Relaxed surfaces of RbTl3O5 (Pnma)

Miller indices refer to the conventional cell with roughly a = 10.0 Å, b = 3.5 Å, c = 17.5 Å. A slab's termination, or an adsorbate's site, needn't be the most stable one. Unless it was free, the lattice is the bulk crystal's, which may come from another functional.

A (101) slab (40 O, 8 Rb and 24 Tl atoms), relaxed in r2SCAN with the first 28 atoms held:
72
Lattice="3.4787 0 0 0 20.1102 0 0 0 31.9255" pbc="T T F"
O 0.87 16.619 12.47
Tl 2.609 8.526 12.855
O 0.87 3.832 13.088
O 2.609 10.725 13.068
Tl 2.609 18.201 13.073
O 0.87 19.641 13.25
Tl 0.87 5.761 14.018
O 2.609 14.472 14.108
O 0.87 7.951 14.187
Rb 2.609 1.854 14.543
Tl 0.87 15.792 14.772
Rb 0.87 12.217 15.08
O 2.609 17.274 15.078
O 2.609 5.469 15.298
O 0.87 14.641 16.628
O 0.87 2.836 16.847
Rb 2.609 7.893 16.845
Tl 2.609 4.319 17.154
Rb 0.87 18.257 17.383
O 2.609 12.159 17.738
O 0.87 5.638 17.818
Tl 2.609 14.349 17.907
O 2.609 0.469 18.676
O 2.609 16.278 18.837
Tl 0.87 1.909 18.852
O 0.87 9.386 18.857
Tl 0.87 11.584 19.07
O 2.609 3.491 19.456
O 0.87 10.13 7.729
O 0.87 17.911 8.282
Rb 2.609 2.933 8.512
Tl 2.609 19.287 8.532
Tl 2.609 9.419 8.694
Rb 0.87 12.876 8.664
O 0.87 0.604 8.782
O 2.609 7.268 9.113
O 2.609 15.546 10.046
O 2.609 11.177 10.117
O 0.87 4.431 10.172
Tl 0.87 16.886 10.226
Tl 0.87 6.694 10.358
O 2.609 18.795 10.787
Tl 0.87 0.458 11.198
O 2.609 1.765 11.272
O 0.87 8.726 11.34
O 0.87 13.3 11.464
Tl 2.609 4.016 11.642
Tl 0.87 11.039 11.558
Tl 2.609 14.443 11.979
O 2.609 6.255 12.1
O 0.87 13.856 19.825
Tl 0.87 5.668 19.947
Tl 0.87 16.095 20.284
Tl 2.609 9.071 20.368
O 2.609 6.81 20.461
O 2.609 11.385 20.585
O 0.87 18.346 20.653
Tl 2.609 19.652 20.727
O 0.87 1.316 21.139
Tl 2.609 13.417 21.568
Tl 2.609 3.225 21.7
O 0.87 8.933 21.808
O 2.609 15.679 21.754
O 0.87 4.564 21.879
O 0.87 12.843 22.813
O 2.609 19.506 23.144
Tl 0.87 10.691 23.231
Rb 2.609 7.235 23.262
Tl 0.87 0.824 23.393
Rb 0.87 17.177 23.414
O 2.609 2.199 23.643
O 2.609 9.98 24.197

A (100) slab (40 O, 8 Rb and 24 Tl atoms), relaxed in r2SCAN with the first 46 atoms held:
72
Lattice="3.4787 0 0 0 17.446 0 0 0 36.5515" pbc="T T F"
Tl 2.609 8.942 12.319
Tl 0.87 11.877 12.594
O 2.609 5.075 12.917
O 0.87 2.02 12.951
O 0.87 7.781 13.188
O 2.609 16.503 13.36
O 2.609 10.743 13.597
O 0.87 13.798 13.632
Tl 2.609 3.154 13.955
Tl 0.87 0.219 14.23
Tl 2.609 14.688 14.596
O 0.87 3.969 15.188
O 2.609 1.291 15.54
Rb 2.609 6.409 15.465
O 0.87 16.155 16.01
Rb 0.87 11.037 16.085
O 2.609 13.477 16.363
Tl 0.87 2.758 16.954
Tl 2.609 17.227 17.32
Tl 0.87 14.292 17.595
O 2.609 3.648 17.919
O 0.87 6.703 17.953
O 0.87 0.942 18.19
O 2.609 9.665 18.362
O 0.87 12.371 18.633
O 2.609 15.426 18.599
Tl 2.609 5.569 18.956
Tl 0.87 8.504 19.231
Tl 2.609 11.481 19.598
O 0.87 4.754 20.189
Rb 2.609 2.314 20.467
O 2.609 7.432 20.542
O 0.87 10.014 21.011
Rb 0.87 15.132 21.086
O 2.609 12.692 21.364
Tl 0.87 5.965 21.955
Tl 2.609 8.942 22.322
Tl 0.87 11.877 22.597
O 2.609 5.075 22.92
O 0.87 2.02 22.954
O 0.87 7.781 23.191
O 2.609 16.503 23.363
O 2.609 10.743 23.6
O 0.87 13.798 23.634
Tl 2.609 3.154 23.958
Tl 0.87 0.219 24.233
O 0.87 7.127 8.098
O 2.609 10.173 8.466
O 0.87 13.347 8.795
Tl 2.609 5.984 8.919
Tl 0.87 9.038 9.127
Tl 2.609 12.236 9.224
O 0.87 4.737 9.761
Rb 2.609 2.751 10.669
O 2.609 7.178 10.77
O 0.87 9.9 11.12
Rb 0.87 15.005 11.155
O 2.609 12.723 11.394
Tl 0.87 6.027 11.885
Tl 2.609 14.75 24.667
O 0.87 4 25.158
O 2.609 1.177 25.431
Rb 2.609 6.282 25.397
O 0.87 15.901 25.782
Rb 0.87 11.474 25.882
O 2.609 13.46 26.79
Tl 0.87 3.513 27.328
Tl 2.609 0.315 27.425
Tl 0.87 14.707 27.633
O 2.609 4.624 27.756
O 0.87 1.45 28.086
O 2.609 15.85 28.454

A (011) slab (80 O, 16 Rb and 48 Tl atoms), relaxed in r2SCAN with the first 68 atoms held:
144
Lattice="10.0029 0 0 0 17.7894 0 0 0 30.8832" pbc="T T F"
Tl 8.824 6.02 12.344
Tl 6.18 14.915 12.344
O 2.824 6.743 12.488
O 2.178 15.638 12.488
O 7.588 7.8 12.699
O 7.416 16.695 12.699
Tl 1.545 8.51 12.84
Tl 3.456 17.405 12.84
O 5.236 1.096 13.135
O 9.768 9.991 13.135
Rb 0.31 2.1 13.336
Rb 4.692 10.994 13.336
Tl 6.822 2.923 13.5
Tl 8.183 11.818 13.5
O 2.858 3.407 13.596
O 2.143 12.302 13.596
O 7.859 4.807 13.875
O 7.145 13.702 13.875
Tl 1.82 5.291 13.972
Tl 3.181 14.186 13.972
Rb 5.311 6.115 14.136
Rb 9.693 15.01 14.136
O 0.235 7.119 14.336
O 4.767 16.013 14.336
Tl 8.458 8.599 14.632
Tl 6.546 17.494 14.632
O 2.587 0.414 14.773
O 2.415 9.309 14.773
O 7.825 1.471 14.984
O 7.179 10.366 14.984
Tl 3.823 2.194 15.128
Tl 1.179 11.089 15.128
O 5.589 3.382 15.365
O 9.415 12.277 15.365
O 0.587 4.152 15.518
O 4.414 13.047 15.518
Tl 8.824 5.34 15.755
Tl 6.18 14.235 15.755
O 2.824 6.063 15.899
O 2.178 14.958 15.899
O 7.588 7.12 16.11
O 7.416 16.015 16.11
Tl 1.545 7.83 16.252
Tl 3.456 16.724 16.252
O 5.236 0.416 16.547
O 9.768 9.31 16.547
Rb 0.31 1.419 16.747
Rb 4.692 10.314 16.747
Tl 6.822 2.243 16.911
Tl 8.183 11.138 16.911
O 2.858 2.727 17.008
O 2.143 11.622 17.008
O 7.859 4.127 17.287
O 7.145 13.022 17.287
Tl 1.82 4.611 17.383
Tl 3.181 13.506 17.383
Rb 5.311 5.435 17.548
Rb 9.693 14.329 17.548
O 0.235 6.438 17.748
O 4.767 15.333 17.748
Tl 8.458 7.919 18.043
Tl 6.546 16.814 18.043
O 2.415 8.629 18.185
O 2.587 17.523 18.185
O 7.825 0.791 18.395
O 7.179 9.686 18.395
Tl 3.823 1.514 18.54
Tl 1.179 10.409 18.54
O 2.773 1.838 8.032
Tl 4.259 3.158 8.328
O 5.908 4.292 8.464
O 2.357 7.463 9.095
O 2.362 16.275 9.237
Tl 3.405 0.246 9.479
Tl 1.191 9.129 9.579
Rb 0.59 2.766 9.671
O 9.477 10.51 9.785
O 5.126 1.551 9.868
Rb 4.671 11.817 9.851
O 3.048 4.274 10.008
O 2.159 13.086 9.953
Rb 5.243 6.584 10.136
Tl 8.236 12.363 10.238
O 7.107 14.085 10.221
Tl 7.014 3.695 10.25
O 8.026 5.532 10.365
Rb 9.782 15.578 10.464
Tl 1.824 6.003 10.615
Tl 3.181 14.866 10.624
O 0.16 7.79 11.102
O 4.836 16.569 11.104
O 2.364 10.034 11.248
Tl 6.39 0.379 11.306
O 2.516 1.135 11.397
O 7.869 2.012 11.351
Tl 8.475 9.268 11.399
O 7.08 10.951 11.545
Tl 1.384 11.966 11.604
Tl 3.732 2.949 11.669
O 5.602 4.005 11.966
O 0.634 4.809 11.998
O 9.483 12.929 11.97
O 4.434 13.68 12.032
O 5.618 2.758 18.797
O 0.561 3.436 18.831
O 9.388 11.633 18.776
O 4.421 12.438 18.86
Tl 8.766 4.622 19.212
Tl 6.28 13.514 19.221
O 2.823 5.38 19.379
O 7.445 6.395 19.381
O 2.164 14.397 19.443
O 7.479 15.336 19.481
Tl 3.593 16.083 19.575
Tl 1.523 7.17 19.726
O 9.808 8.725 19.835
O 5.212 17.592 19.753
Tl 6.802 1.617 20.234
Tl 8.142 10.508 20.347
O 2.096 11.016 20.437
O 3.04 2 20.504
Tl 1.916 3.785 20.586
Tl 3.145 12.86 20.647
Rb 0.217 0.868 20.812
O 7.95 3.373 20.848
Rb 4.643 9.653 20.828
O 9.996 5.843 20.861
O 6.912 12.277 20.876
O 4.816 14.857 20.992
Rb 5.498 4.861 21.268
Tl 8.312 7.233 21.325
Tl 6.57 16.227 21.389
O 7.19 8.937 21.523
Rb 9.445 13.578 21.469
O 2.299 8.117 21.594
O 7.524 0.261 21.69
Tl 0.988 9.621 21.862
O 9.521 10.935 22.137
O 0.844 3.205 22.379
Tl 9.212 4.369 22.545
O 4.075 12.188 22.467
Tl 5.75 13.309 22.59
O 7.755 5.715 22.864
O 7.174 14.703 22.878
